Relaxed structures: Fe(110) on TaN(001) (rock salt structure)

The metal film is strained to fit the substrate, and the learned potential PET-MAD placed it. DFT then relaxed the substrate's upper half and the film's two nearest planes, with the rest of the film rigid.

The substrate's slab alone (24 N and 24 Ta atoms), relaxed in r2SCAN+rVV10:
48
Lattice="3.1021 6.2042 0 -6.2042 6.2042 0 0 0 26.0329" pbc="T T F"
N -1.56 1.561 5.5
N -4.662 4.663 5.5
N -1.56 4.663 5.5
N 1.542 4.663 5.5
N -4.662 7.765 5.5
N -1.56 7.765 5.5
Ta -0.009 0.008 5.83
Ta -3.111 3.111 5.83
Ta -0.009 3.111 5.83
Ta -3.111 6.213 5.83
Ta -0.009 6.213 5.83
Ta -3.111 9.315 5.83
N 0 0 7.877
Ta -1.551 1.551 7.877
N -3.102 3.102 7.877
N 0 3.102 7.877
Ta -4.653 4.653 7.877
Ta -1.551 4.653 7.877
Ta 1.551 4.653 7.877
N -3.102 6.204 7.877
N 0 6.204 7.877
Ta -4.653 7.755 7.877
Ta -1.551 7.755 7.877
N -3.102 9.306 7.877
N -1.52 1.578 10.06
N -4.622 4.68 10.06
N -1.52 4.68 10.06
N 1.583 4.68 10.06
N -4.622 7.782 10.06
N -1.52 7.782 10.06
Ta -3.076 3.125 10.233
Ta 0.026 3.125 10.233
Ta -6.178 6.228 10.233
Ta -3.076 6.228 10.233
Ta 0.026 6.228 10.233
Ta -3.076 9.33 10.233
Ta -1.569 4.637 12.174
Ta 1.533 4.637 12.174
Ta -4.672 7.739 12.174
Ta -1.569 7.739 12.174
Ta 1.533 7.739 12.174
Ta -1.569 10.841 12.174
N -0.016 3.088 12.543
N -3.118 6.19 12.543
N -0.016 6.19 12.543
N 3.086 6.19 12.543
N -3.118 9.292 12.543
N -0.016 9.292 12.543

The strained film alone (40 Fe atoms), relaxed in r2SCAN+rVV10:
40
Lattice="3.1021 6.2042 0 -6.2042 6.2042 0 0 0 26.0329" pbc="T T F"
Fe 0.141 1.871 14.686
Fe -2.03 3.112 14.686
Fe -4.202 4.353 14.686
Fe 0.451 4.353 14.686
Fe -1.72 5.594 14.686
Fe -3.892 6.835 14.686
Fe 0.762 6.835 14.686
Fe -1.41 8.075 14.686
Fe -3.581 9.316 14.686
Fe -3.271 11.798 14.686
Fe -1.101 1.253 16.7
Fe -0.791 3.735 16.7
Fe -2.962 4.975 16.7
Fe 1.691 4.975 16.7
Fe -5.134 6.216 16.7
Fe -0.481 6.216 16.7
Fe -2.652 7.457 16.7
Fe -4.824 8.698 16.7
Fe -0.17 8.698 16.7
Fe -2.342 9.939 16.7
Fe 0.149 1.855 18.735
Fe -2.023 3.096 18.735
Fe -4.194 4.337 18.735
Fe 0.459 4.337 18.735
Fe -1.712 5.578 18.735
Fe -3.884 6.819 18.735
Fe 0.769 6.819 18.735
Fe -1.402 8.06 18.735
Fe -3.574 9.3 18.735
Fe -3.263 11.782 18.735
Fe -1.092 1.235 20.754
Fe -0.782 3.717 20.754
Fe -2.953 4.958 20.754
Fe 1.7 4.958 20.754
Fe -5.125 6.198 20.754
Fe -0.471 6.198 20.754
Fe -2.643 7.439 20.754
Fe -4.814 8.68 20.754
Fe -0.161 8.68 20.754
Fe -2.333 9.921 20.754

The substrate's slab alone (24 N and 24 Ta atoms), relaxed in r2SCAN+rVV10:
48
Lattice="3.1021 6.2042 0 -6.2042 6.2042 0 0 0 26.0329" pbc="T T F"
N -1.56 1.561 5.5
N -4.662 4.663 5.5
N -1.56 4.663 5.5
N 1.542 4.663 5.5
N -4.662 7.765 5.5
N -1.56 7.765 5.5
Ta -0.009 0.008 5.83
Ta -3.111 3.111 5.83
Ta -0.009 3.111 5.83
Ta -3.111 6.213 5.83
Ta -0.009 6.213 5.83
Ta -3.111 9.315 5.83
N 0 0 7.877
Ta -1.551 1.551 7.877
N -3.102 3.102 7.877
N 0 3.102 7.877
Ta -4.653 4.653 7.877
Ta -1.551 4.653 7.877
Ta 1.551 4.653 7.877
N -3.102 6.204 7.877
N 0 6.204 7.877
Ta -4.653 7.755 7.877
Ta -1.551 7.755 7.877
N -3.102 9.306 7.877
N 1.467 4.733 10.037
N -1.68 4.795 10.043
N -1.627 7.838 10.039
N -4.785 7.893 10.046
Ta -2.96 2.996 10.147
N 1.703 7.594 10.05
N -1.399 10.697 10.05
Ta -0.147 3.181 10.174
Ta -6.065 6.093 10.151
Ta -3.24 6.285 10.179
Ta -0.048 6.288 10.191
Ta -3.154 9.388 10.189
Ta 1.534 4.626 12.12
Ta -1.49 4.687 12.126
Ta -1.575 7.722 12.123
Ta -4.594 7.784 12.127
Ta 1.487 7.767 12.129
Ta -1.603 10.874 12.128
N -0.021 0.042 12.394
N -3.126 3.141 12.388
N -0.007 3.056 12.461
N -3.11 6.163 12.481
N 0.02 6.209 12.532
N -3.08 9.313 12.527
